Relaxed point defects in CdIn4SSb4 (Cm)

Each is one defect in a periodic cell, named by the atoms that it adds and removes. Nearby atoms may have rearranged, and its site needn't be the most stable one. Unless it was free, the lattice is the bulk crystal's, which may come from another functional.

S in place of one In atom (Cd5In19S6Sb20, charge +1), relaxed in r2SCAN+rVV10:
50
Lattice="5.4724 0 -9.5846 9.483 0 9.5327 7.4777 -11.4019 -0.026" pbc="T T T"
Cd 13.223 -11.372 -9.291
In 8.701 -2.36 -7.772
Sb 9.473 -4.661 -6.317
In 12.432 -9.149 -5.945
In 4.903 -2.26 -5.916
Sb 12.987 -6.844 -4.481
Sb 5.536 -4.558 -4.459
Sb 5.501 -0.01 -4.382
In 15.731 -6.894 -3.793
In 8.279 -4.518 -3.76
In 8.24 -0.012 -3.718
Sb 8.799 -6.903 -2.398
Sb 16.325 -9.146 -2.231
Sb 8.843 -2.266 -2.187
In 11.52 -11.391 -1.976
In 11.558 -6.855 -2.041
In 11.615 -2.249 -1.897
Sb 12.266 -9.107 -0.54
Sb 4.81 -6.787 -0.51
Sb 12.297 -4.597 -0.533
Sb 4.742 -2.292 -0.522
Sb 19.99 -11.37 -0.38
Cd 7.532 -6.789 0.113
Cd 15.022 -4.609 0.091
Cd 14.946 -9.294 0.213
Cd 7.415 -2.165 0.233
S 8.208 -9.036 1.42
S 15.59 -6.892 1.388
S 8.109 -4.505 1.415
S 15.64 -2.317 1.393
S 7.935 -0.037 1.537
In 18.123 -6.918 1.687
In 10.644 -4.486 1.705
S 18.562 -11.373 1.772
In 10.753 -9.05 1.792
Sb 19.091 -9.251 3.109
Sb 11.564 -2.137 3.137
Sb 11.479 -6.73 3.248
Sb 3.817 -0.007 3.266
In 14.291 -6.832 3.614
In 6.813 -4.556 3.647
In 6.586 -0.009 3.587
Sb 14.879 -9.178 5.069
Sb 7.389 -2.227 5.124
In 17.627 -9.203 5.629
In 10.138 -2.208 5.668
Sb 10.802 -4.516 7.158
Sb 10.759 -0.001 7.252
In 13.56 -4.541 7.49
In 13.619 -9.107 7.621

Cd in place of one Sb atom (Cd6In20S5Sb19, charge +1), relaxed in r2SCAN+rVV10:
50
Lattice="5.4724 0 -9.5846 9.483 0 9.5327 7.4777 -11.4019 -0.026" pbc="T T T"
In 8.672 -2.243 -7.663
In 12.323 -9.443 -6.298
Sb 9.516 -4.566 -6.339
Sb 12.932 -7.131 -4.573
Cd 13.018 -11.397 -4.495
Sb 5.537 -4.391 -4.462
In 8.314 -9.135 -3.873
In 15.633 -6.875 -3.856
In 8.292 -4.555 -3.825
In 8.225 -0.018 -3.442
Sb 9.109 -11.4 -2.438
Sb 8.824 -6.854 -2.344
Sb 16.362 -9.038 -2.224
Sb 8.883 -2.369 -2.175
In 11.601 -6.913 -2.076
In 11.671 -2.259 -2.031
In 4.453 -0.093 -1.905
Sb 19.82 -11.395 -0.566
Sb 4.791 -6.804 -0.552
Sb 12.288 -4.601 -0.607
Sb 12.314 -9.124 -0.479
Sb 4.799 -2.357 -0.356
Cd 7.636 -11.367 -0.05
Cd 7.506 -6.712 0.102
Cd 14.989 -4.547 0.084
Cd 15.002 -9.023 0.219
Cd 7.511 -2.314 0.261
S 8.211 -9.038 1.174
S 15.632 -2.243 1.298
S 15.543 -11.369 1.413
S 15.602 -6.74 1.44
S 8.179 -4.576 1.486
In 18.109 -11.331 1.697
In 18.155 -6.793 1.697
In 10.736 -4.62 1.718
In 10.687 -9.144 1.792
Sb 18.964 -9.073 3.099
Sb 11.415 -2.242 3.133
Sb 11.499 -6.847 3.229
Sb 11.261 -11.368 3.425
In 14.202 -2.276 3.378
In 14.178 -11.399 3.622
In 14.292 -6.748 3.651
In 6.854 -4.698 3.7
Sb 15.026 -9.111 5.022
Sb 7.501 -2.301 5.061
In 10.259 -2.249 5.713
Sb 10.798 -4.565 7.185
In 13.704 -9.13 7.506
In 13.569 -4.516 7.512

In in place of one S atom (Cd5In21S4Sb20, charge +1, atomic moments summing to 1 μB), relaxed in r2SCAN+rVV10:
50
Lattice="5.4724 0 -9.5846 9.483 0 9.5327 7.4777 -11.4019 -0.026" pbc="T T T"
Cd 13.078 -11.391 -9.369
In 8.64 -2.302 -7.711
Sb 9.471 -4.577 -6.303
In 12.24 -9.099 -5.947
Sb 5.398 -0.008 -4.466
Sb 12.975 -6.862 -4.446
In 8.215 -9.166 -3.872
In 8.227 -4.574 -3.775
In 15.553 -11.388 -3.647
Sb 8.819 -11.393 -2.289
Sb 16.32 -9.085 -2.284
Sb 8.784 -6.891 -2.337
Sb 8.817 -2.288 -2.222
In 11.591 -11.385 -1.996
In 11.545 -6.855 -2.016
In 11.612 -2.31 -2.003
Sb 19.91 -11.393 -0.697
Sb 12.244 -9.114 -0.499
Sb 4.766 -6.827 -0.513
Sb 12.229 -4.589 -0.512
Sb 4.751 -2.252 -0.442
Cd 14.954 -8.74 0.148
Cd 7.475 -6.947 0.124
Cd 14.941 -4.453 0.105
Cd 7.443 -2.664 0.181
In 15.458 -11.356 1.19
S 15.584 -2.253 1.423
S 8.122 -9.125 1.456
S 15.621 -6.627 1.452
S 8.131 -4.745 1.479
In 10.799 -0.033 1.555
In 10.675 -9.117 1.82
In 18.17 -6.847 1.764
In 10.693 -4.561 1.813
Sb 18.922 -9.179 3.123
Sb 11.478 -6.834 3.239
Sb 11.457 -2.234 3.179
Sb 3.726 -0.004 3.375
In 14.273 -6.823 3.641
In 14.242 -2.318 3.617
In 6.49 -0.066 3.641
In 6.796 -4.588 3.685
Sb 14.958 -9.179 4.969
Sb 14.977 -4.549 5.122
Sb 7.457 -2.265 5.084
In 10.212 -2.232 5.709
In 10.258 -6.824 5.771
Sb 10.797 -4.502 7.242
In 13.639 -9.104 7.479
In 13.569 -4.541 7.558
